Relaxed structures from a DFT study of N on O's site next to a vacancy of Ga in Ga2O3 (C2/m)

They can include metastable forms and reference structures, such as a clean host or a free molecule. Learned potentials proposed many of the starting structures, and made any amorphous part.

A periodic cell (Ga67NO101, charge +4), relaxed in HSE06:
169
Lattice="-3.3664 -4.563 -11.2802 -1.3865 -12.168 5.6401 -10.8923 6.084 -5.6401" pbc="T T T"
Ga -13.472 1.545 -15.244
O -13.14 -4.554 -13.474
O -13.056 -1.533 -13.468
O -13.041 1.526 -13.477
Ga -10.198 -3.038 -12.905
Ga -10.195 0.017 -12.944
O -9.212 -1.513 -12.639
O -9.191 -4.553 -12.499
Ga -13.547 -6.07 -12.37
Ga -13.49 -3.027 -12.342
Ga -13.414 -0.006 -12.332
O -5.489 -4.665 -11.655
O -11.573 -6.083 -11.602
O -11.543 -3.125 -11.608
O -11.522 -0.039 -11.633
O -13.716 -7.585 -10.917
O -13.717 -4.593 -10.928
O -7.453 -3.116 -10.935
O -13.581 -1.569 -10.922
Ga -11.638 -10.597 -10.256
Ga -11.933 -7.573 -10.287
Ga -11.936 -4.586 -10.279
Ga -5.344 -6.086 -10.207
Ga -5.576 -3.066 -10.243
Ga -11.668 -1.563 -10.241
Ga -11.705 1.493 -10.227
O -3.53 -6.082 -9.898
O -9.728 -1.631 -9.88
O -9.804 1.493 -9.892
O -9.274 -7.125 -9.785
O -9.297 -5.004 -9.762
Ga -8.833 -0.032 -9.594
Ga -8.571 -9.128 -9.542
Ga -8.589 -3.017 -9.512
N -8.976 -6.067 -9.201
O -11.992 -12.106 -9.09
O -11.92 -9.039 -9.1
O -5.947 -7.547 -9.128
O -11.932 -6.08 -9.091
O -5.954 -4.629 -9.111
O -11.932 -3.121 -9.089
O -5.985 -1.58 -9.055
O -11.998 -0.051 -9.081
O -12.056 3.029 -9.068
O -8.39 -6.071 -8.121
O -8.345 -12.132 -7.86
O -8.335 -9.089 -7.773
O -8.352 0.008 -7.822
O -8.325 -3.046 -7.743
Ga -5.508 -13.694 -7.313
Ga -5.523 -10.625 -7.31
Ga -11.575 -9.103 -7.291
Ga -5.478 -7.586 -7.326
Ga -11.592 -6.071 -7.272
Ga -5.461 -4.575 -7.317
Ga -11.569 -3.044 -7.288
Ga -5.478 -1.544 -7.276
Ga -11.573 -0.002 -7.298
Ga -11.567 3.051 -7.302
O -10.546 -7.574 -7.066
O -4.448 -6.087 -7.054
O -10.538 -4.572 -7.061
O -4.546 -12.155 -7.034
O -10.596 -10.624 -7.004
O -4.509 -9.11 -7.045
O -4.474 -3.065 -7.014
O -10.588 -1.526 -6.985
O -10.603 1.53 -6.979
O -10.59 4.571 -6.988
Ga -8.698 -13.634 -6.713
Ga -8.703 -10.67 -6.658
Ga -2.54 -3.05 -6.688
Ga -8.671 1.538 -6.661
Ga -8.687 -1.458 -6.625
Ga -8.741 -7.715 -6.485
Ga -8.733 -4.42 -6.462
O -6.851 -7.541 -6.054
O -6.839 -13.723 -5.996
O -6.839 -10.635 -5.982
O -12.919 -9.114 -6.005
O -12.936 -6.092 -6.013
O -6.829 -4.596 -6.026
O -6.784 1.52 -5.968
O -6.797 -1.526 -5.942
O -8.878 -12.187 -5.269
O -8.883 -6.068 -5.337
O -2.683 -4.585 -5.301
O -2.714 -1.535 -5.275
O -8.801 3.06 -5.264
O -8.875 -9.15 -5.211
O -8.86 -2.994 -5.176
O -8.844 0.015 -5.236
Ga -7.026 -12.194 -4.562
Ga -13.103 -7.622 -4.6
Ga -6.927 -6.081 -4.604
Ga -6.932 3.072 -4.581
Ga -6.978 -9.16 -4.541
Ga -6.937 -2.995 -4.515
Ga -6.947 0.026 -4.545
O -5.076 -15.265 -4.265
O -5.135 -12.199 -4.266
O -5.082 -9.126 -4.296
O -11.179 -7.613 -4.289
O -5.03 -6.112 -4.317
O -11.191 -4.563 -4.301
O -11.224 -1.492 -4.257
O -11.184 1.557 -4.265
O -5.023 -3.05 -4.228
O -5.025 0.023 -4.21
Ga -4.049 -4.596 -4.055
Ga -4.162 -13.708 -3.962
Ga -4.172 -10.674 -3.977
Ga -4.05 -7.634 -4.011
Ga -10.22 -6.085 -3.975
Ga -4.052 -1.511 -3.984
Ga -10.218 0.015 -3.975
Ga -10.109 3.019 -3.96
Ga -10.238 -9.148 -3.921
Ga -10.269 -3.02 -3.939
O -7.308 -7.593 -3.459
O -7.328 -10.672 -3.407
O -7.264 -4.556 -3.431
O -7.241 -1.493 -3.352
O -7.267 1.545 -3.398
O -3.553 -4.654 -2.282
O -3.567 1.606 -2.269
O -3.599 -13.706 -2.221
O -3.595 -10.686 -2.244
O -9.73 -9.115 -2.174
O -3.57 -7.655 -2.244
O -9.738 -6.066 -2.213
O -9.79 -3.033 -2.178
O -3.694 -1.523 -2.135
Ga -6.823 -7.611 -1.682
Ga -6.845 -10.664 -1.636
Ga -6.821 -4.565 -1.648
Ga -6.802 -1.517 -1.575
O -5.864 -12.196 -1.362
O -5.843 -9.14 -1.402
O -5.827 -6.087 -1.392
O -12.042 -4.57 -1.366
Ga -3.895 -3.186 -1.219
O -5.82 -3.05 -1.244
Ga -3.912 0.135 -1.213
Ga -3.946 -12.188 -1.061
Ga -3.923 -9.163 -1.084
Ga -3.916 -6.161 -1.094
Ga -10.122 -4.571 -1.061
Ga -10.043 -7.585 -1.034
O -2.038 -9.141 -0.386
O -8.151 -7.551 -0.369
O -2.047 -6.059 -0.376
O -8.169 -4.477 -0.351
O -2.098 -2.951 -0.381
O -4.093 -10.652 0.322
O -4.091 -7.594 0.334
O -4.066 -4.486 0.321
O -10.188 -6.025 0.359
Ga -2.222 -10.65 1.037
Ga -2.232 -7.593 1.043
Ga -2.179 -4.551 1.019
O -6.416 -9.07 1.347
O -6.341 -5.956 1.367
Ga -5.441 -10.596 1.59
Ga -5.431 -7.551 1.637
O -2.57 -12.183 2.199
O -2.56 -9.125 2.183
O -2.623 -6.036 2.185
Ga -2.096 -12.189 3.967

A periodic cell (Ga67NO101, charge +3, net moment 1 μB), relaxed in HSE06:
169
Lattice="-3.3664 -4.563 -11.2802 -1.3865 -12.168 5.6401 -10.8923 6.084 -5.6401" pbc="T T T"
Ga -13.551 1.51 -15.299
O -13.11 -4.583 -13.509
O -13.086 -1.548 -13.509
O -13.085 1.481 -13.526
Ga -10.179 -3.051 -12.93
Ga -10.188 -0.008 -12.934
O -9.198 -1.532 -12.628
Ga -13.434 -0.038 -12.355
Ga -13.439 -6.097 -12.335
Ga -13.436 -3.06 -12.348
Ga -7.365 -4.392 -12.074
O -11.533 -6.09 -11.661
O -5.46 -4.616 -11.691
O -11.538 -3.057 -11.665
O -11.548 0.014 -11.653
O -7.505 -6.076 -11.005
O -13.596 -7.615 -10.91
O -13.599 -4.565 -10.942
O -13.6 -1.51 -10.943
O -7.474 -2.982 -10.813
Ga -5.533 -6.083 -10.262
Ga -11.698 1.529 -10.254
Ga -11.701 -10.684 -10.221
Ga -11.709 -7.623 -10.239
Ga -11.721 -4.569 -10.246
Ga -5.549 -2.985 -10.161
Ga -11.733 -1.509 -10.238
O -9.778 -7.631 -9.939
O -3.641 -6.095 -9.946
O -9.789 -4.563 -9.946
O -9.827 -1.493 -9.898
O -9.802 1.548 -9.904
Ga -8.863 -9.179 -9.553
Ga -8.835 -6.094 -9.613
Ga -8.88 -3.018 -9.566
Ga -8.823 0.018 -9.618
O -11.999 -12.229 -9.077
O -12.03 -9.145 -9.07
O -5.92 -7.596 -9.111
O -12.046 -6.099 -9.084
O -5.899 -4.562 -9.1
O -12.05 -3.045 -9.098
O -12.101 0.031 -9.089
O -12.091 3.067 -9.092
O -5.883 -1.483 -9.022
O -8.349 -6.071 -7.852
O -8.352 -12.166 -7.838
O -8.346 -9.121 -7.812
O -8.389 -3.035 -7.813
O -8.378 0.004 -7.836
Ga -5.461 -13.71 -7.281
Ga -5.451 -10.668 -7.272
Ga -11.588 -9.12 -7.287
Ga -5.448 -7.612 -7.326
Ga -11.613 -6.104 -7.3
Ga -5.462 -4.574 -7.311
Ga -11.637 -3.05 -7.312
Ga -11.644 0.016 -7.309
Ga -11.602 3.052 -7.317
Ga -5.438 -1.51 -7.249
O -4.467 -12.193 -6.998
O -10.606 -10.641 -6.987
O -4.463 -9.135 -7.041
O -10.596 -7.601 -6.998
O -4.46 -6.088 -7.04
O -10.645 -4.572 -7.013
O -4.482 -3.056 -6.956
O -10.669 -1.514 -7.028
O -10.636 1.529 -7.022
O -10.59 4.557 -7.025
Ga -2.555 -3.121 -6.772
Ga -8.679 -13.635 -6.662
Ga -8.682 -10.636 -6.663
Ga -8.674 -7.589 -6.667
Ga -8.734 -4.572 -6.685
Ga -8.781 -1.508 -6.715
Ga -8.725 1.533 -6.696
O -6.802 -13.702 -5.968
O -6.792 -10.644 -5.979
O -12.982 -9.059 -6.008
O -6.774 -7.557 -6.01
O -12.995 -6.159 -6.005
O -6.793 -4.492 -5.995
O -6.815 -1.519 -5.963
O -6.796 1.45 -5.975
O -8.846 -12.151 -5.254
O -8.822 -9.098 -5.26
O -8.82 -6.038 -5.272
O -2.686 -4.526 -5.317
O -8.939 -3.028 -5.276
O -8.94 -0.022 -5.286
O -8.825 3 -5.273
O -2.96 -1.524 -5.173
Ga -6.951 -12.13 -4.563
Ga -6.939 -9.086 -4.585
Ga -13.008 -7.608 -4.568
Ga -6.89 -6.029 -4.614
Ga -7.132 -2.997 -4.639
Ga -7.137 -0.037 -4.632
Ga -6.908 2.991 -4.599
O -5.031 -15.207 -4.253
O -5.028 -9.063 -4.289
O -11.139 -7.603 -4.254
O -4.964 -5.93 -4.27
O -11.212 -4.603 -4.265
O -11.249 -1.541 -4.27
N -3.929 -1.527 -4.279
O -11.212 1.528 -4.291
O -5.035 -12.141 -4.24
O -4.647 -2.629 -4.158
O -4.639 -0.425 -4.132
Ga -4.051 -13.669 -3.981
Ga -4.057 -10.596 -4.019
Ga -10.156 -9.128 -3.968
Ga -4.053 -7.524 -4.004
Ga -10.154 -6.08 -3.97
Ga -10.278 -3.056 -3.963
Ga -10.282 -0.018 -3.974
Ga -10.185 3.028 -3.998
Ga -3.895 -4.448 -3.936
O -7.164 -4.47 -3.458
O -7.284 -10.609 -3.419
O -7.239 -7.535 -3.448
O -7.281 -1.518 -3.441
O -7.177 1.432 -3.447
O -3.672 -13.688 -2.162
O -3.59 -10.606 -2.239
O -9.708 -9.133 -2.194
O -3.594 -7.585 -2.224
O -9.695 -6.085 -2.2
O -9.741 -3.057 -2.214
O -3.601 -4.511 -2.147
O -3.595 1.483 -2.129
Ga -6.828 -7.58 -1.663
Ga -6.815 -4.536 -1.655
Ga -6.822 -1.511 -1.663
Ga -6.848 -10.626 -1.646
O -5.853 -9.11 -1.364
O -5.837 -6.058 -1.362
O -11.99 -4.584 -1.359
O -5.78 -3.007 -1.423
O -5.777 -0.017 -1.418
O -5.867 -12.143 -1.281
Ga -3.947 -12.092 -1.127
Ga -3.946 -9.103 -1.065
Ga -10.051 -7.612 -1.044
Ga -3.939 -6.119 -1.042
Ga -10.061 -4.571 -1.044
Ga -4.005 -3.198 -0.808
O -2.072 -9.148 -0.36
O -8.158 -7.64 -0.354
O -8.159 -4.554 -0.371
O -2.11 -2.965 -0.432
O -2.079 -6.066 -0.349
O -4.082 -10.69 0.343
O -4.114 -7.631 0.363
O -10.208 -6.101 0.356
O -4.118 -4.613 0.448
Ga -2.213 -10.67 1.041
Ga -2.255 -7.639 1.07
Ga -2.214 -4.614 1.111
O -6.363 -9.283 1.396
O -6.431 -6.149 1.384
Ga -5.29 -10.765 1.724
Ga -5.458 -7.689 1.668
O -2.592 -12.206 2.202
O -2.585 -9.172 2.224
O -2.559 -6.119 2.235
Ga -2.082 -12.178 3.972

A periodic cell (Ga67NO101, charge +4), relaxed in DD-r2SCAN (26.5% exact exchange):
169
Lattice="-3.3153 -4.5262 -11.2031 -1.3831 -12.0698 5.6015 -10.7797 6.0349 -5.6015" pbc="T T T"
Ga -13.305 1.53 -15.138
O -12.974 -4.518 -13.382
O -12.891 -1.521 -13.374
O -12.876 1.514 -13.384
Ga -10.074 0.016 -12.855
Ga -10.076 -3.014 -12.819
O -9.093 -1.501 -12.557
O -9.073 -4.518 -12.419
Ga -13.383 -6.021 -12.283
Ga -13.328 -3.004 -12.255
Ga -13.255 -0.007 -12.246
O -5.408 -4.627 -11.571
O -11.431 -6.034 -11.519
O -11.4 -3.101 -11.524
O -11.382 -0.038 -11.548
O -13.559 -4.555 -10.856
O -7.36 -3.089 -10.867
O -13.558 -7.523 -10.846
O -13.426 -1.556 -10.849
Ga -11.503 -10.513 -10.185
Ga -11.786 -7.513 -10.216
Ga -11.79 -4.548 -10.208
Ga -5.499 -3.041 -10.175
Ga -11.533 -1.548 -10.17
Ga -11.571 1.484 -10.156
Ga -5.276 -6.037 -10.137
O -3.477 -6.033 -9.824
O -9.614 -1.617 -9.812
O -9.689 1.482 -9.82
O -9.175 -7.072 -9.715
O -9.198 -4.959 -9.692
Ga -8.466 -9.051 -9.479
Ga -8.484 -2.995 -9.451
Ga -8.72 -0.031 -9.53
O -5.881 -7.486 -9.064
N -8.88 -6.018 -9.136
O -11.864 -12.009 -9.027
O -11.79 -8.967 -9.036
O -11.796 -6.031 -9.028
O -5.888 -4.592 -9.048
O -11.801 -3.095 -9.026
O -5.913 -1.568 -8.994
O -11.869 -0.049 -9.017
O -11.927 3.007 -9.002
O -8.296 -6.022 -8.061
O -8.238 -12.033 -7.807
O -8.245 0.007 -7.77
O -8.231 -9.013 -7.722
O -8.221 -3.023 -7.694
Ga -5.438 -13.582 -7.263
Ga -5.453 -10.54 -7.261
Ga -5.408 -7.526 -7.276
Ga -5.392 -4.538 -7.268
Ga -11.452 -9.03 -7.241
Ga -11.47 -6.022 -7.222
Ga -11.444 -3.018 -7.238
Ga -5.409 -1.53 -7.229
Ga -11.447 -0.001 -7.248
Ga -11.441 3.028 -7.249
O -4.477 -12.057 -6.988
O -10.475 -10.539 -6.959
O -4.441 -9.037 -7
O -10.428 -7.512 -7.019
O -4.382 -6.038 -7.01
O -10.42 -4.536 -7.014
O -4.407 -3.039 -6.971
O -10.466 -1.513 -6.938
O -10.48 1.519 -6.932
O -10.467 4.536 -6.94
Ga -8.595 -13.525 -6.667
Ga -8.601 -10.582 -6.613
Ga -2.495 -3.025 -6.64
Ga -8.583 -1.448 -6.581
Ga -8.568 1.525 -6.615
Ga -8.639 -7.65 -6.445
Ga -8.631 -4.386 -6.424
O -6.752 -13.612 -5.952
O -12.776 -9.04 -5.957
O -6.765 -7.481 -6.011
O -12.794 -6.043 -5.965
O -6.743 -4.559 -5.985
O -6.752 -10.55 -5.939
O -6.711 -1.513 -5.901
O -6.698 1.508 -5.925
O -8.782 -6.019 -5.304
O -2.642 -4.548 -5.268
O -8.78 -12.089 -5.237
O -8.776 -9.077 -5.181
O -2.674 -1.523 -5.242
O -8.745 0.016 -5.204
O -8.703 3.036 -5.232
O -8.76 -2.969 -5.147
Ga -12.964 -7.559 -4.566
Ga -6.849 -6.032 -4.573
Ga -6.852 3.047 -4.551
Ga -6.944 -12.095 -4.533
Ga -6.898 -9.086 -4.513
Ga -6.858 -2.971 -4.489
Ga -6.867 0.026 -4.517
O -5.02 -9.052 -4.265
O -11.059 -7.55 -4.255
O -4.97 -6.063 -4.286
O -11.07 -4.526 -4.267
O -5.015 -15.144 -4.233
O -5.071 -12.1 -4.233
O -4.963 -3.025 -4.198
O -11.104 -1.478 -4.224
O -4.965 0.023 -4.18
O -11.066 1.546 -4.232
Ga -4.11 -10.587 -3.951
Ga -3.991 -7.572 -3.982
Ga -3.993 -4.559 -4.026
Ga -3.995 -1.499 -3.957
Ga -4.101 -13.598 -3.936
Ga -10.12 -9.074 -3.895
Ga -10.1 -6.035 -3.946
Ga -10.151 -2.994 -3.912
Ga -10.101 0.017 -3.947
Ga -9.993 2.996 -3.931
O -7.252 -10.586 -3.385
O -7.234 -7.532 -3.436
O -7.19 -4.519 -3.41
O -7.192 1.533 -3.377
O -7.168 -1.482 -3.332
O -3.5 -4.616 -2.267
O -3.514 1.594 -2.255
O -3.542 -13.595 -2.207
O -3.538 -10.599 -2.229
O -9.617 -9.04 -2.16
O -3.515 -7.592 -2.228
O -9.623 -6.015 -2.196
O -9.674 -3.008 -2.164
O -3.64 -1.511 -2.122
Ga -6.753 -7.55 -1.672
Ga -6.774 -10.578 -1.627
Ga -6.751 -4.528 -1.639
Ga -6.733 -1.505 -1.569
O -5.795 -12.097 -1.358
O -5.774 -9.066 -1.396
O -5.76 -6.037 -1.387
O -11.914 -4.532 -1.358
Ga -3.847 -3.16 -1.211
O -5.753 -3.024 -1.242
Ga -3.863 0.134 -1.204
Ga -3.896 -12.089 -1.053
Ga -3.874 -9.088 -1.075
Ga -3.868 -6.109 -1.085
Ga -10.011 -4.531 -1.052
Ga -9.936 -7.523 -1.026
O -2.007 -9.066 -0.377
O -8.061 -7.49 -0.362
O -2.016 -6.009 -0.369
O -2.069 -2.926 -0.374
O -8.077 -4.438 -0.344
O -4.049 -10.566 0.316
O -4.048 -7.533 0.328
O -4.025 -4.452 0.313
O -10.084 -5.976 0.355
Ga -2.196 -10.564 1.032
Ga -2.206 -7.532 1.035
Ga -2.155 -4.514 1.012
O -6.351 -8.996 1.34
O -6.278 -5.907 1.358
Ga -5.38 -10.51 1.579
Ga -5.37 -7.49 1.627
O -2.55 -12.084 2.188
O -2.539 -9.051 2.169
O -2.603 -5.987 2.171
Ga -2.078 -12.089 3.943

A periodic cell (Ga67NO101, charge +3, net moment 1 μB), relaxed in DD-r2SCAN (26.5% exact exchange):
169
Lattice="-3.3153 -4.5262 -11.2031 -1.3831 -12.0698 5.6015 -10.7797 6.0349 -5.6015" pbc="T T T"
Ga -13.39 1.498 -15.194
O -12.95 -4.545 -13.416
O -12.927 -1.534 -13.416
O -12.928 1.47 -13.433
Ga -10.064 -3.024 -12.84
Ga -10.074 -0.005 -12.844
O -9.087 -1.517 -12.543
Ga -13.284 -3.034 -12.262
Ga -13.283 -0.036 -12.269
Ga -13.287 -6.047 -12.249
Ga -7.273 -4.357 -11.997
O -11.401 -6.04 -11.574
O -5.384 -4.575 -11.609
O -11.405 -3.03 -11.579
O -11.416 0.016 -11.567
O -7.413 -6.026 -10.932
O -13.451 -4.527 -10.869
O -13.454 -1.498 -10.871
O -13.449 -7.553 -10.838
O -7.385 -2.956 -10.746
Ga -11.579 -7.559 -10.166
Ga -5.465 -6.034 -10.191
Ga -11.591 -4.531 -10.173
Ga -11.604 -1.496 -10.168
Ga -11.573 1.518 -10.181
Ga -11.574 -10.593 -10.149
Ga -5.48 -2.962 -10.097
O -9.667 -7.566 -9.866
O -3.59 -6.046 -9.876
O -9.678 -4.525 -9.873
O -9.718 -1.479 -9.827
O -9.695 1.538 -9.831
Ga -8.717 0.021 -9.551
Ga -8.754 -9.103 -9.487
Ga -8.724 -6.042 -9.546
Ga -8.771 -2.99 -9.5
O -11.878 -12.126 -9.012
O -11.907 -9.068 -9.004
O -5.855 -7.534 -9.048
O -11.923 -6.048 -9.017
O -5.836 -4.525 -9.04
O -11.926 -3.019 -9.033
O -5.82 -1.471 -8.966
O -11.978 0.031 -9.024
O -11.973 3.044 -9.026
O -8.252 -12.066 -7.784
O -8.243 -9.045 -7.758
O -8.245 -6.019 -7.796
O -8.282 -3.009 -7.76
O -8.272 0.004 -7.782
Ga -5.388 -7.55 -7.276
Ga -5.402 -4.538 -7.264
Ga -11.516 -3.023 -7.26
Ga -11.521 0.015 -7.259
Ga -11.479 3.026 -7.265
Ga -5.398 -13.597 -7.233
Ga -5.389 -10.58 -7.224
Ga -11.471 -9.044 -7.233
Ga -11.494 -6.051 -7.246
Ga -5.379 -1.497 -7.207
O -4.407 -12.093 -6.954
O -4.404 -9.06 -6.996
O -4.402 -6.038 -6.997
O -10.526 -4.533 -6.964
O -10.548 -1.502 -6.981
O -10.516 1.516 -6.976
O -10.471 4.521 -6.978
O -10.491 -10.552 -6.939
O -10.481 -7.537 -6.948
O -4.424 -3.03 -6.918
Ga -2.517 -3.095 -6.725
Ga -8.675 -1.495 -6.665
Ga -8.583 -13.525 -6.617
Ga -8.586 -10.548 -6.617
Ga -8.577 -7.526 -6.62
Ga -8.632 -4.531 -6.636
Ga -8.622 1.518 -6.646
O -12.85 -8.982 -5.96
O -6.694 -7.496 -5.964
O -12.861 -6.109 -5.957
O -6.723 -13.59 -5.928
O -6.713 -10.556 -5.936
O -6.709 -4.454 -5.948
O -6.732 -1.506 -5.921
O -6.712 1.437 -5.93
O -2.657 -4.488 -5.282
O -8.839 -0.02 -5.252
O -8.755 -12.051 -5.222
O -8.731 -9.023 -5.227
O -8.727 -5.988 -5.236
O -8.838 -3.004 -5.242
O -8.731 2.977 -5.238
O -2.936 -1.511 -5.139
Ga -6.866 -9.013 -4.555
Ga -6.819 -5.982 -4.58
Ga -7.039 -2.972 -4.606
Ga -7.044 -0.037 -4.6
Ga -6.835 2.971 -4.566
Ga -6.878 -12.032 -4.535
Ga -12.884 -7.546 -4.534
O -4.974 -8.99 -4.257
N -3.911 -1.514 -4.264
O -11.096 1.516 -4.259
O -4.977 -15.085 -4.223
O -4.98 -12.043 -4.209
O -11.03 -7.54 -4.219
O -4.912 -5.886 -4.24
O -11.099 -4.566 -4.232
O -11.132 -1.528 -4.237
O -4.623 -2.615 -4.144
O -4.616 -0.412 -4.12
Ga -4 -13.559 -3.952
Ga -4.005 -10.511 -3.991
Ga -4.002 -7.465 -3.975
Ga -10.074 3.005 -3.969
Ga -10.047 -9.053 -3.938
Ga -10.045 -6.031 -3.941
Ga -3.855 -4.413 -3.91
Ga -10.163 -3.032 -3.937
Ga -10.166 -0.017 -3.948
O -7.216 -10.524 -3.397
O -7.173 -7.476 -3.423
O -7.093 -4.434 -3.432
O -7.21 -1.505 -3.417
O -7.104 1.423 -3.422
O -3.541 -10.52 -2.224
O -9.6 -9.06 -2.177
O -3.547 -7.524 -2.208
O -9.587 -6.034 -2.184
O -9.633 -3.032 -2.199
O -3.625 -13.577 -2.147
O -3.559 -4.473 -2.136
O -3.554 1.471 -2.119
Ga -6.764 -7.519 -1.651
Ga -6.762 -1.498 -1.651
Ga -6.783 -10.54 -1.637
Ga -6.752 -4.5 -1.642
O -5.791 -9.037 -1.359
O -5.777 -6.009 -1.354
O -11.869 -4.544 -1.353
O -5.723 -2.981 -1.414
O -5.72 -0.017 -1.409
O -5.805 -12.046 -1.283
Ga -3.906 -11.993 -1.119
Ga -3.903 -9.029 -1.057
Ga -9.949 -7.55 -1.035
Ga -3.896 -6.069 -1.034
Ga -9.96 -4.533 -1.035
Ga -3.963 -3.17 -0.806
O -2.047 -9.074 -0.353
O -8.077 -4.517 -0.36
O -2.085 -2.943 -0.425
O -8.075 -7.578 -0.346
O -2.052 -6.017 -0.344
O -4.049 -10.603 0.337
O -4.076 -7.567 0.357
O -10.112 -6.051 0.351
O -4.079 -4.576 0.44
Ga -2.195 -10.582 1.035
Ga -2.233 -7.576 1.061
Ga -2.194 -4.576 1.101
O -6.308 -9.202 1.387
O -6.374 -6.096 1.379
Ga -5.246 -10.675 1.709
Ga -5.402 -7.623 1.657
O -2.582 -12.107 2.19
O -2.571 -9.097 2.209
O -2.544 -6.068 2.219
Ga -2.069 -12.078 3.946

A periodic cell (Ga67NO101, charge +4), relaxed in r2SCAN:
169
Lattice="-3.3555 -4.5596 -11.2827 -1.3864 -12.1589 5.6413 -10.8701 6.0794 -5.6413" pbc="T T T"
Ga -13.429 1.541 -15.245
O -13.082 -4.551 -13.478
O -12.999 -1.533 -13.469
O -12.985 1.525 -13.479
Ga -10.169 -3.037 -12.912
Ga -10.168 0.016 -12.949
O -9.18 -1.512 -12.647
O -9.16 -4.552 -12.505
Ga -13.501 -6.065 -12.372
Ga -13.447 -3.027 -12.343
Ga -13.374 -0.007 -12.334
O -5.463 -4.658 -11.65
O -11.535 -6.079 -11.602
O -11.502 -3.121 -11.605
O -11.484 -0.037 -11.628
O -13.675 -7.58 -10.926
O -13.676 -4.586 -10.936
O -7.432 -3.11 -10.946
O -13.544 -1.565 -10.929
Ga -11.605 -10.591 -10.256
Ga -11.887 -7.568 -10.286
Ga -11.891 -4.582 -10.278
Ga -5.333 -6.081 -10.206
Ga -5.555 -3.063 -10.245
Ga -11.634 -1.559 -10.242
Ga -11.672 1.494 -10.228
O -3.518 -6.078 -9.894
O -9.702 -1.628 -9.878
O -9.775 1.493 -9.888
O -9.275 -7.13 -9.792
O -9.298 -4.989 -9.768
Ga -8.799 -0.031 -9.593
Ga -8.544 -9.117 -9.544
Ga -8.562 -3.018 -9.515
N -8.964 -6.063 -9.205
O -11.977 -12.098 -9.092
O -11.903 -9.036 -9.099
O -5.947 -7.542 -9.128
O -11.914 -6.076 -9.09
O -5.953 -4.625 -9.112
O -11.915 -3.115 -9.089
O -5.978 -1.578 -9.059
O -11.981 -0.049 -9.082
O -12.04 3.029 -9.068
O -8.358 -6.066 -8.122
O -8.301 -12.124 -7.86
O -8.294 -9.081 -7.775
O -8.308 0.008 -7.823
O -8.284 -3.045 -7.746
Ga -5.504 -10.618 -7.315
Ga -11.548 -9.097 -7.293
Ga -5.459 -7.581 -7.329
Ga -11.567 -6.066 -7.274
Ga -5.443 -4.571 -7.32
Ga -11.542 -3.04 -7.291
Ga -5.461 -1.541 -7.283
Ga -11.546 -0.001 -7.302
Ga -11.538 3.05 -7.304
O -4.485 -9.104 -7.052
O -10.515 -7.568 -7.077
O -4.425 -6.082 -7.061
O -10.508 -4.569 -7.072
O -4.521 -12.145 -7.04
O -10.564 -10.618 -7.011
O -4.451 -3.061 -7.02
O -10.556 -1.523 -6.991
O -10.571 1.53 -6.984
O -10.556 4.569 -6.993
Ga -8.67 -13.626 -6.713
Ga -8.675 -10.661 -6.659
Ga -2.523 -3.048 -6.69
Ga -8.643 1.537 -6.663
Ga -8.659 -1.458 -6.628
Ga -8.714 -7.705 -6.494
Ga -8.706 -4.421 -6.472
O -6.81 -13.711 -5.991
O -6.81 -10.629 -5.978
O -12.881 -9.108 -5.998
O -6.824 -7.537 -6.049
O -12.9 -6.088 -6.005
O -6.803 -4.591 -6.023
O -6.757 1.52 -5.964
O -6.77 -1.523 -5.941
O -8.854 -12.177 -5.275
O -8.857 -6.063 -5.343
O -2.67 -4.58 -5.308
O -2.701 -1.534 -5.283
O -8.779 3.058 -5.271
O -8.851 -9.144 -5.22
O -8.836 -2.99 -5.186
O -8.82 0.017 -5.243
Ga -7.001 -12.184 -4.564
Ga -13.07 -7.615 -4.597
Ga -6.907 -6.077 -4.603
Ga -6.91 3.069 -4.582
Ga -6.956 -9.152 -4.545
Ga -6.917 -2.995 -4.521
Ga -6.926 0.026 -4.548
O -5.058 -15.255 -4.261
O -5.113 -12.189 -4.262
O -5.063 -9.118 -4.294
O -11.149 -7.607 -4.286
O -5.013 -6.107 -4.314
O -11.161 -4.56 -4.299
O -11.195 -1.49 -4.253
O -11.157 1.557 -4.26
O -5.007 -3.048 -4.224
O -5.009 0.023 -4.205
Ga -4.028 -4.593 -4.052
Ga -4.136 -13.698 -3.962
Ga -4.145 -10.665 -3.976
Ga -4.026 -7.627 -4.007
Ga -10.184 -6.079 -3.971
Ga -4.031 -1.51 -3.986
Ga -10.185 0.017 -3.973
Ga -10.078 3.018 -3.957
Ga -10.202 -9.141 -3.92
Ga -10.235 -3.017 -3.938
O -7.303 -7.587 -3.46
O -7.32 -10.663 -3.409
O -7.259 -4.553 -3.433
O -7.236 -1.493 -3.357
O -7.26 1.543 -3.401
O -3.52 -4.649 -2.282
O -3.533 1.604 -2.269
O -3.563 -13.695 -2.222
O -3.559 -10.677 -2.244
O -9.684 -9.107 -2.175
O -3.535 -7.647 -2.243
O -9.691 -6.059 -2.212
O -9.742 -3.031 -2.18
O -3.66 -1.522 -2.139
Ga -6.807 -7.606 -1.685
Ga -6.803 -4.561 -1.652
Ga -6.828 -10.656 -1.641
Ga -6.786 -1.516 -1.583
O -5.841 -12.186 -1.368
O -5.82 -9.133 -1.408
O -5.806 -6.083 -1.399
O -12.007 -4.565 -1.37
Ga -3.878 -3.18 -1.22
O -5.799 -3.046 -1.247
Ga -3.894 0.132 -1.213
Ga -3.928 -12.178 -1.063
Ga -3.906 -9.154 -1.083
Ga -3.9 -6.153 -1.093
Ga -10.09 -4.564 -1.06
Ga -10.015 -7.579 -1.034
O -2.022 -9.133 -0.377
O -8.123 -7.547 -0.362
O -2.032 -6.055 -0.369
O -2.084 -2.95 -0.374
O -8.139 -4.475 -0.345
O -4.08 -10.645 0.317
O -4.079 -7.591 0.328
O -4.057 -4.487 0.312
O -10.163 -6.023 0.354
Ga -2.212 -10.641 1.041
Ga -2.221 -7.587 1.043
Ga -2.171 -4.546 1.02
O -6.397 -9.063 1.353
O -6.325 -5.953 1.371
Ga -5.419 -10.588 1.594
Ga -5.408 -7.545 1.642
O -2.576 -12.173 2.202
O -2.564 -9.117 2.184
O -2.628 -6.031 2.185
Ga -2.089 -12.178 3.968
Ga -2.134 -9.122 3.966
